Relaxed structures from a DFT study of W(NtBu)2(NMe2)2 adsorbed on fluorinated α-Al2O3(0001), with 15.3 bridging F per nm²

They can include metastable forms and reference structures, such as a clean host or a free molecule. Learned potentials proposed many of the starting structures, and made any amorphous part.

A slab (Al42C12F42H30N4O42W), relaxed in r2SCAN+rVV10 with the first 28 atoms held:
173
Lattice="12.5758 0 0 -6.2879 10.891 0 0 0 30" pbc="T T F"
F 10.91 0.639 5
F 1.387 1.123 5.001
F 3.873 1.349 5.001
F 6.419 2.195 5.001
F 9.472 2.679 5
F -0.618 2.905 5
F 1.928 3.751 5
F 4.981 4.235 5
F 7.466 4.461 5
F -2.563 5.307 5
F 0.489 5.791 5
F 2.975 6.017 5
F 5.521 6.863 5
F -4.002 7.347 5
F -1.516 7.573 5
F 1.03 8.419 5.001
F 4.082 8.903 5
F 6.568 9.129 5
F -3.462 9.975 5
F -0.409 10.459 5
F 2.077 10.684 5
Al 5.391 1.038 5.824
Al 0.899 2.593 5.824
Al 8.984 4.149 5.824
Al 4.492 5.705 5.824
Al 0.001 7.261 5.824
Al -4.49 8.817 5.824
Al 3.594 10.373 5.824
Al 2.696 0.519 6.153
Al 10.78 2.075 6.152
Al 6.289 3.631 6.153
Al 1.797 5.187 6.152
Al -2.694 6.742 6.152
Al 5.39 8.298 6.152
Al 0.899 9.854 6.153
O 4.28 0.077 7.066
O 6.778 0.557 7.066
O 9.605 0.924 7.066
O -0.211 1.632 7.066
O 2.287 2.112 7.066
O 5.113 2.48 7.066
O 7.873 3.188 7.066
O 10.371 3.668 7.066
O 0.622 4.036 7.066
O 3.381 4.744 7.066
O 5.88 5.224 7.066
O 8.707 5.592 7.066
O -1.11 6.3 7.066
O 1.388 6.78 7.066
O 4.215 7.148 7.066
O 6.975 7.856 7.066
O -3.103 8.336 7.066
O -0.276 8.704 7.066
O 2.483 9.412 7.067
O 4.982 9.891 7.066
O -4.767 10.259 7.066
Al 0.001 0 7.881
Al 8.085 1.557 7.882
Al 3.593 3.112 7.881
Al -0.898 4.668 7.881
Al 7.187 6.223 7.881
Al 2.696 7.78 7.883
Al -1.795 9.336 7.88
Al 5.39 1.038 8.426
Al 0.899 2.593 8.425
Al 8.984 4.15 8.426
Al 4.492 5.705 8.426
Al 0.001 7.261 8.426
Al -4.49 8.817 8.425
Al 3.594 10.373 8.426
O 8.362 0.114 9.242
O 11.189 0.484 9.241
O 1.113 0.961 9.243
O 3.87 1.668 9.243
O 6.697 2.039 9.243
O 9.197 2.518 9.242
O -0.621 3.225 9.242
O 2.205 3.594 9.24
O 4.706 4.072 9.241
O 7.464 4.781 9.242
O -2.285 5.15 9.242
O 0.214 5.629 9.242
O 2.971 6.338 9.241
O 5.799 6.706 9.241
O 8.299 7.185 9.242
O -1.52 7.892 9.242
O 1.307 8.262 9.243
O 3.806 8.741 9.242
O 6.566 9.448 9.24
O -3.185 9.818 9.243
O -0.685 10.297 9.241
Al 2.695 0.52 10.165
Al 10.78 2.075 10.163
Al 6.289 3.632 10.163
Al 1.797 5.188 10.159
Al -2.694 6.742 10.163
Al 5.391 8.298 10.16
Al 0.9 9.855 10.16
Al 0.001 0 10.476
Al 8.085 1.557 10.478
Al 3.594 3.112 10.476
Al -0.897 4.667 10.476
Al 7.188 6.224 10.477
Al 2.694 7.78 10.482
Al -1.798 9.336 10.474
F 7.056 0.401 11.311
F 9.6 1.244 11.31
F -0.483 1.47 11.309
F 2.565 1.958 11.313
F 5.108 2.799 11.312
F 7.598 3.025 11.313
F -1.926 3.513 11.312
F 0.618 4.354 11.31
F 3.111 4.587 11.298
F 6.158 5.069 11.308
F 8.702 5.911 11.311
F -1.383 6.135 11.311
F 1.666 6.623 11.312
F 4.212 7.465 11.31
F 6.702 7.694 11.308
F -2.822 8.18 11.313
F -0.281 9.021 11.305
F 2.208 9.249 11.313
F 5.257 9.735 11.301
F -4.774 10.579 11.314
F -2.282 10.803 11.313
H 4.276 5.677 13.32
H -0.209 7.453 13.297
H 3.749 10.342 13.364
H 2.031 4.443 13.621
H 5.265 8.27 13.641
H 0.315 9.8 13.703
H 11.396 0.507 13.8
H 5.119 4.212 13.858
H 6.61 9.362 14.029
H 2.916 3.005 14.165
C 4.647 5.14 14.193
C 4.279 10.806 14.197
C -0.093 7.252 14.369
C 5.771 8.799 14.448
C 2.459 3.943 14.49
H 0.268 6.232 14.493
H 9.878 0.588 14.711
H 5.402 5.759 14.679
H -1.089 7.329 14.828
C 0.41 9.569 14.772
N 0.833 8.194 14.969
H 6.163 8.059 15.149
H 1.651 3.712 15.188
C 3.5 4.848 15.164
C 4.79 9.731 15.165
H -0.568 9.751 15.24
H 1.13 10.26 15.207
N 2.849 6.067 15.549
N 3.66 8.987 15.644
H 0.059 0.084 16.026
W 2.456 7.737 15.976
H 4.534 3.22 16.165
C 4.044 4.162 16.422
C 5.483 10.395 16.36
H 11.082 0.176 16.874
H 4.769 4.809 16.919
H 3.233 3.953 17.122
H 5.822 9.638 17.069
H 1.28 5.874 17.941
N 2.143 7.788 17.913
H 3.004 9.666 18.261
C 1.524 6.686 18.625
C 2.506 8.87 18.809
H 0.599 7.008 19.122
H 1.619 9.286 19.305
H 2.198 6.293 19.4
H 3.183 8.51 19.597

A slab (Al42C12F42H30N4O42W), relaxed in r2SCAN+rVV10 with the first 28 atoms held:
173
Lattice="12.5758 0 0 -6.2879 10.891 0 0 0 30" pbc="T T F"
F 10.91 0.639 5
F 1.387 1.123 5.001
F 3.873 1.349 5.001
F 6.419 2.195 5.001
F 9.472 2.679 5
F -0.618 2.905 5
F 1.928 3.751 5
F 4.981 4.235 5
F 7.466 4.461 5
F -2.563 5.307 5
F 0.489 5.791 5
F 2.975 6.017 5
F 5.521 6.863 5
F -4.002 7.347 5
F -1.516 7.573 5
F 1.03 8.419 5.001
F 4.082 8.903 5
F 6.568 9.129 5
F -3.462 9.975 5
F -0.409 10.459 5
F 2.077 10.684 5
Al 5.391 1.038 5.824
Al 0.899 2.593 5.824
Al 8.984 4.149 5.824
Al 4.492 5.705 5.824
Al 0.001 7.261 5.824
Al -4.49 8.817 5.824
Al 3.594 10.373 5.824
Al 2.696 0.519 6.153
Al 10.78 2.074 6.152
Al 6.289 3.631 6.153
Al 1.798 5.186 6.152
Al -2.694 6.742 6.152
Al 5.391 8.298 6.152
Al 0.899 9.854 6.152
O 4.28 0.076 7.066
O 6.778 0.556 7.066
O 9.605 0.924 7.066
O -0.212 1.632 7.066
O 2.287 2.112 7.066
O 5.114 2.48 7.066
O 7.874 3.188 7.066
O 10.371 3.667 7.066
O 0.622 4.035 7.066
O 3.382 4.744 7.066
O 5.88 5.224 7.066
O 8.706 5.591 7.066
O -1.11 6.3 7.066
O 1.389 6.779 7.066
O 4.215 7.147 7.066
O 6.975 7.855 7.066
O -3.103 8.335 7.066
O -0.277 8.703 7.066
O 2.484 9.411 7.066
O 4.982 9.892 7.066
O -4.767 10.259 7.066
Al 0.001 0 7.881
Al 8.086 1.555 7.881
Al 3.594 3.112 7.882
Al -0.898 4.668 7.88
Al 7.187 6.224 7.881
Al 2.696 7.779 7.881
Al -1.796 9.335 7.884
Al 5.391 1.037 8.427
Al 0.899 2.593 8.426
Al 8.983 4.148 8.426
Al 4.492 5.704 8.427
Al 0.001 7.26 8.426
Al -4.491 8.817 8.426
Al 3.595 10.372 8.426
O 8.363 0.113 9.24
O 11.189 0.482 9.243
O 1.112 0.961 9.241
O 3.871 1.669 9.242
O 6.698 2.039 9.242
O 9.198 2.517 9.244
O -0.621 3.223 9.244
O 2.206 3.594 9.243
O 4.705 4.073 9.244
O 7.463 4.78 9.243
O -2.286 5.149 9.241
O 0.215 5.627 9.242
O 2.972 6.335 9.243
O 5.799 6.705 9.243
O 8.298 7.184 9.242
O -1.519 7.891 9.244
O 1.308 8.261 9.242
O 3.808 8.739 9.242
O 6.565 9.447 9.242
O -3.183 9.816 9.244
O -0.685 10.295 9.242
Al 2.697 0.519 10.161
Al 10.78 2.073 10.165
Al 6.288 3.629 10.165
Al 1.798 5.186 10.164
Al -2.696 6.742 10.16
Al 5.391 8.298 10.164
Al 0.899 9.853 10.159
Al 0.002 -0.001 10.477
Al 8.086 1.556 10.476
Al 3.594 3.112 10.48
Al -0.897 4.665 10.475
Al 7.186 6.222 10.478
Al 2.697 7.779 10.476
Al -1.795 9.333 10.483
F 7.051 0.401 11.298
F 9.599 1.241 11.313
F -0.484 1.466 11.315
F 2.563 1.957 11.309
F 5.109 2.796 11.312
F 7.601 3.023 11.313
F -1.926 3.512 11.314
F 0.616 4.356 11.314
F 3.108 4.58 11.313
F 6.159 5.067 11.314
F 8.702 5.908 11.31
F -1.383 6.136 11.304
F 1.667 6.626 11.312
F 4.21 7.466 11.312
F 6.701 7.691 11.311
F -2.825 8.178 11.314
F -0.278 9.02 11.314
F 2.213 9.25 11.306
F 5.258 9.737 11.31
F -4.769 10.575 11.302
F -2.279 10.806 11.311
H 5.537 0.737 13.382
H -0.157 6.89 13.358
H -4.653 9.029 13.409
H 2.846 0.405 13.636
H -2.52 6.276 13.633
H 1.308 10.089 13.576
H 6.537 2.115 13.877
H 6.387 9.8 13.856
H 1.283 1.147 14.032
H 8.566 0.605 14.051
C 5.912 1.294 14.241
C -5.29 9.316 14.246
C 2.16 0.644 14.449
C -0.096 7.007 14.448
C 1.636 10.692 14.423
C -2.417 6.436 14.714
H 0.665 7.751 14.673
H 5.059 1.716 14.774
H 6.987 8.411 14.778
H 0.225 6.043 14.867
N -1.378 7.411 14.996
H 2.665 1.33 15.131
H -3.377 6.775 15.102
H 2.225 10.059 15.09
C 6.709 0.372 15.166
H -2.182 5.466 15.173
C -4.531 10.258 15.19
N -0.39 10.159 15.591
N -3.364 9.571 15.665
W -1.708 9.059 16.011
H -0.027 0.244 16.063
H 7.816 1.985 16.111
C 7.176 1.148 16.402
C -5.415 10.611 16.392
H 6.316 1.539 16.948
H 6.86 9.705 16.922
H 1.418 0.362 17.086
H 7.74 0.494 17.07
N -1.618 8.751 17.948
H 0.475 8.902 18.003
H -3.685 8.624 18.269
C -0.362 8.714 18.673
C -2.754 8.549 18.826
H -0.211 7.736 19.149
H -2.711 7.561 19.306
H -0.347 9.476 19.465
H -2.764 9.302 19.628

A slab (Al42C12F42H30N4O42W), relaxed in r2SCAN+rVV10 with the first 28 atoms held:
173
Lattice="12.5758 0 0 -6.2879 10.891 0 0 0 30" pbc="T T F"
F 10.91 0.639 5
F 1.387 1.123 5.001
F 3.873 1.349 5.001
F 6.419 2.195 5.001
F 9.472 2.679 5
F -0.618 2.905 5
F 1.928 3.751 5
F 4.981 4.235 5
F 7.466 4.461 5
F -2.563 5.307 5
F 0.489 5.791 5
F 2.975 6.017 5
F 5.521 6.863 5
F -4.002 7.347 5
F -1.516 7.573 5
F 1.03 8.419 5.001
F 4.082 8.903 5
F 6.568 9.129 5
F -3.462 9.975 5
F -0.409 10.459 5
F 2.077 10.684 5
Al 5.391 1.038 5.824
Al 0.899 2.593 5.824
Al 8.984 4.149 5.824
Al 4.492 5.705 5.824
Al 0.001 7.261 5.824
Al -4.49 8.817 5.824
Al 3.594 10.373 5.824
Al 2.696 0.519 6.153
Al 10.78 2.075 6.152
Al 6.289 3.631 6.153
Al 1.797 5.186 6.152
Al -2.694 6.742 6.152
Al 5.391 8.298 6.152
Al 0.899 9.854 6.153
O 4.28 0.076 7.066
O 6.779 0.556 7.066
O 9.605 0.924 7.066
O -0.212 1.632 7.066
O 2.287 2.112 7.066
O 5.114 2.48 7.066
O 7.873 3.188 7.066
O 10.371 3.667 7.065
O 0.622 4.035 7.065
O 3.382 4.743 7.065
O 5.88 5.224 7.066
O 8.706 5.591 7.065
O -1.11 6.3 7.065
O 1.388 6.779 7.065
O 4.215 7.148 7.065
O 6.975 7.855 7.066
O -3.103 8.335 7.065
O -0.277 8.703 7.066
O 2.484 9.412 7.066
O 4.982 9.891 7.066
O -4.768 10.259 7.066
Al 0.001 0 7.88
Al 8.085 1.556 7.881
Al 3.594 3.112 7.881
Al -0.898 4.668 7.881
Al 7.187 6.223 7.881
Al 2.696 7.779 7.88
Al -1.796 9.335 7.882
Al 5.391 1.037 8.427
Al 0.899 2.593 8.425
Al 8.983 4.149 8.426
Al 4.493 5.705 8.425
Al 0.001 7.261 8.426
Al -4.49 8.816 8.425
Al 3.594 10.372 8.426
O 8.362 0.112 9.242
O 11.189 0.482 9.242
O 1.113 0.961 9.242
O 3.87 1.67 9.241
O 6.697 2.038 9.243
O 9.197 2.517 9.242
O -0.621 3.224 9.242
O 2.206 3.594 9.241
O 4.706 4.073 9.242
O 7.463 4.779 9.243
O -2.286 5.149 9.241
O 0.214 5.627 9.239
O 2.973 6.336 9.239
O 5.799 6.705 9.242
O 8.298 7.184 9.241
O -1.52 7.892 9.241
O 1.308 8.263 9.239
O 3.809 8.741 9.242
O 6.566 9.447 9.242
O -3.185 9.817 9.24
O -0.684 10.296 9.242
Al 2.696 0.519 10.16
Al 10.781 2.075 10.161
Al 6.289 3.63 10.165
Al 1.797 5.185 10.158
Al -2.695 6.742 10.162
Al 5.392 8.296 10.162
Al 0.899 9.853 10.164
Al 0.002 0 10.476
Al 8.084 1.556 10.476
Al 3.594 3.113 10.477
Al -0.898 4.668 10.476
Al 7.187 6.222 10.477
Al 2.696 7.78 10.473
Al -1.797 9.334 10.478
F 7.059 0.4 11.313
F 9.602 1.24 11.307
F -0.486 1.466 11.313
F 2.563 1.958 11.31
F 5.109 2.799 11.311
F 7.6 3.022 11.314
F -1.925 3.511 11.312
F 0.618 4.352 11.309
F 3.107 4.582 11.31
F 6.159 5.068 11.312
F 8.701 5.909 11.311
F -1.385 6.137 11.306
F 1.66 6.625 11.296
F 4.209 7.466 11.312
F 6.701 7.691 11.312
F -2.829 8.18 11.309
F -0.281 9.02 11.31
F 2.209 9.245 11.312
F 5.264 9.734 11.31
F -4.771 10.579 11.313
F -2.281 10.808 11.302
H 0.197 7.197 13.295
H 3.761 10.432 13.282
H 5.46 0.898 13.363
H 2.738 6.823 13.617
H -1.532 9.318 13.631
H 3.817 1.429 13.766
H 8.803 1.56 13.786
H -0.081 5.527 13.827
H -3.184 9.898 13.945
H 2.404 5.165 14.14
C 4.789 1.154 14.184
C 0.032 6.561 14.165
C 3.757 10.167 14.346
H 3.759 9.082 14.435
C -2.225 9.649 14.406
C 2.5 6.2 14.479
H -0.895 6.873 14.647
H 5.202 2.017 14.71
C 8.825 1.282 14.849
H 4.688 10.555 14.786
N 2.596 10.732 15.007
C 1.204 6.681 15.143
H -2.373 8.82 15.1
C -1.638 10.856 15.144
H 3.332 6.264 15.184
H 7.934 1.688 15.327
H 9.706 1.764 15.295
N 1.39 8.049 15.533
N -0.337 10.536 15.656
H 2.74 0.603 15.959
W 1.21 9.746 15.989
H 0.789 4.792 16.132
C 3.741 0.35 16.317
C 0.921 5.844 16.396
H 4.148 1.215 16.844
H 0.013 6.199 16.887
H -2.626 10.412 17.022
H 1.749 5.925 17.102
H 2.944 8.362 17.926
N 1.474 9.864 17.93
H 6.307 0.43 18.306
C 2.429 9.02 18.625
C 0.756 10.73 18.844
H 3.182 9.625 19.146
H 7.732 0.522 19.362
H 1.924 8.397 19.377
H 0.24 10.14 19.613

A slab (Al42C12F42H30N4O42W), relaxed in r2SCAN+rVV10 with the first 28 atoms held:
173
Lattice="12.5758 0 0 -6.2879 10.891 0 0 0 30" pbc="T T F"
F 10.91 0.639 5
F 1.387 1.123 5.001
F 3.873 1.349 5.001
F 6.419 2.195 5.001
F 9.472 2.679 5
F -0.618 2.905 5
F 1.928 3.751 5
F 4.981 4.235 5
F 7.466 4.461 5
F -2.563 5.307 5
F 0.489 5.791 5
F 2.975 6.017 5
F 5.521 6.863 5
F -4.002 7.347 5
F -1.516 7.573 5
F 1.03 8.419 5.001
F 4.082 8.903 5
F 6.568 9.129 5
F -3.462 9.975 5
F -0.409 10.459 5
F 2.077 10.684 5
Al 5.391 1.038 5.824
Al 0.899 2.593 5.824
Al 8.984 4.149 5.824
Al 4.492 5.705 5.824
Al 0.001 7.261 5.824
Al -4.49 8.817 5.824
Al 3.594 10.373 5.824
Al 2.696 0.519 6.153
Al 10.78 2.075 6.152
Al 6.289 3.631 6.152
Al 1.797 5.186 6.152
Al -2.694 6.742 6.152
Al 5.391 8.298 6.152
Al 0.899 9.854 6.152
O 4.28 0.076 7.066
O 6.779 0.556 7.065
O 9.605 0.924 7.065
O -0.212 1.632 7.065
O 2.287 2.112 7.066
O 5.114 2.48 7.066
O 7.873 3.188 7.065
O 10.372 3.668 7.065
O 0.622 4.036 7.065
O 3.382 4.744 7.065
O 5.88 5.224 7.065
O 8.707 5.592 7.065
O -1.11 6.3 7.066
O 1.389 6.78 7.066
O 4.215 7.147 7.066
O 6.975 7.856 7.065
O -3.103 8.335 7.066
O -0.276 8.703 7.065
O 2.484 9.411 7.066
O 4.982 9.891 7.065
O -4.767 10.259 7.066
Al 0.001 0 7.88
Al 8.085 1.556 7.88
Al 3.594 3.112 7.881
Al -0.896 4.668 7.881
Al 7.187 6.224 7.88
Al 2.696 7.779 7.881
Al -1.795 9.335 7.88
Al 5.39 1.038 8.426
Al 0.9 2.593 8.426
Al 8.984 4.149 8.425
Al 4.492 5.705 8.425
Al 0.002 7.261 8.425
Al -4.49 8.817 8.425
Al 3.594 10.372 8.425
O 8.363 0.112 9.241
O 11.189 0.482 9.239
O 1.113 0.96 9.24
O 3.87 1.669 9.241
O 6.699 2.038 9.239
O 9.198 2.517 9.24
O -0.621 3.226 9.24
O 2.206 3.594 9.242
O 4.706 4.074 9.239
O 7.464 4.781 9.24
O -2.286 5.15 9.242
O 0.214 5.629 9.242
O 2.972 6.336 9.241
O 5.799 6.706 9.241
O 8.299 7.184 9.24
O -1.519 7.892 9.241
O 1.308 8.262 9.242
O 3.808 8.74 9.241
O 6.566 9.447 9.242
O -3.184 9.818 9.242
O -0.683 10.296 9.242
Al 2.696 0.518 10.164
Al 10.78 2.075 10.159
Al 6.29 3.631 10.158
Al 1.798 5.186 10.163
Al -2.694 6.741 10.159
Al 5.39 8.298 10.162
Al 0.901 9.853 10.162
Al 0.001 0 10.475
Al 8.087 1.556 10.476
Al 3.595 3.114 10.477
Al -0.896 4.668 10.477
Al 7.187 6.223 10.475
Al 2.696 7.779 10.476
Al -1.795 9.337 10.475
F 7.059 0.4 11.307
F 9.602 1.244 11.311
F -0.482 1.474 11.298
F 2.565 1.957 11.309
F 5.114 2.795 11.299
F 7.604 3.028 11.307
F -1.926 3.513 11.311
F 0.619 4.354 11.31
F 3.11 4.582 11.309
F 6.159 5.067 11.311
F 8.701 5.912 11.312
F -1.384 6.137 11.311
F 1.666 6.625 11.31
F 4.211 7.465 11.31
F 6.701 7.691 11.311
F -2.828 8.181 11.303
F -0.281 9.022 11.311
F 2.211 9.247 11.311
F 5.259 9.736 11.308
F -4.774 10.579 11.313
F -2.282 10.803 11.312
H 5.442 1.052 13.341
H 0.971 2.252 13.357
H -4.313 8.446 13.415
H 12.109 0.119 13.615
H 3.566 2.803 13.629
H 6.667 2.274 13.735
H -1.907 8.62 13.699
H -0.424 3.234 13.843
H 4.836 4.01 13.937
H 10.739 1.157 14.051
C 5.984 1.532 14.157
C 0.44 2.674 14.21
C 11.601 0.612 14.445
C 4.182 3.267 14.4
C -4.428 8.57 14.501
H 6.571 0.771 14.675
H 1.111 3.363 14.725
H 7.185 9.04 14.696
C -2.051 8.786 14.776
H 8.144 7.567 14.95
N -3.349 9.378 15.04
C 4.998 2.194 15.127
H 3.516 3.772 15.102
H -1.252 9.435 15.132
H 4.958 10.733 15.132
C -0.007 1.562 15.163
H -1.952 7.81 15.271
N 1.121 0.791 15.6
N 4.127 1.177 15.643
H 6.437 3.606 15.935
W 2.722 0.174 16.022
H -1.574 2.749 16.088
C 5.763 2.825 16.296
C -0.696 2.173 16.389
H 6.357 2.069 16.814
H -0.007 2.835 16.916
H 5.066 3.266 17.01
H 11.563 1.387 17.077
N -3.536 10.794 17.966
H -5.58 10.332 18.074
H 4.772 0.391 18.237
C -4.711 10.41 18.725
C 3.915 0.058 18.818
H -4.562 9.441 19.221
H -2.114 10.001 19.311
H 1.359 0.261 19.506
H 3.72 0.796 19.609

The free adsorbate (C12H30N4W), relaxed in r2SCAN+rVV10:
47
C12H30N4W
W -0.623 0.172 0.31
C 0.936 -3.442 0.665
C 0.407 -2.702 -0.57
C -0.64 -3.564 -1.286
C 1.563 -2.391 -1.524
N -0.229 -1.491 -0.138
H 0.117 -3.67 1.35
H 1.661 -2.82 1.192
H 1.42 -4.378 0.376
H -1.027 -3.038 -2.16
H -0.201 -4.509 -1.613
H -1.474 -3.781 -0.616
H 2.315 -1.786 -1.018
H 1.197 -1.832 -2.387
H 2.032 -3.312 -1.876
C 2.772 1.189 -1.055
C 1.717 2.153 -0.508
C 2.294 2.941 0.674
C 1.271 3.12 -1.611
N 0.568 1.427 -0.046
H 3.082 0.491 -0.276
H 2.361 0.615 -1.886
H 3.651 1.736 -1.405
H 1.547 3.632 1.069
H 2.592 2.26 1.473
H 3.168 3.517 0.361
H 0.835 2.566 -2.443
H 2.121 3.698 -1.982
H 0.521 3.812 -1.227
C -2.666 1.996 -0.939
N -2.266 0.63 -0.663
C -3.211 -0.327 -1.205
H -3.635 2.225 -0.475
H -1.927 2.698 -0.556
H -2.77 2.16 -2.021
H -4.206 -0.197 -0.756
H -2.876 -1.344 -1.015
H -3.321 -0.192 -2.29
C -1.452 -0.915 2.986
N -0.889 0.205 2.256
C -0.55 1.304 3.138
H -1.675 -1.741 2.311
H -2.38 -0.626 3.497
H -0.75 -1.274 3.752
H -0.094 2.116 2.576
H 0.156 0.976 3.914
H -1.442 1.69 3.65
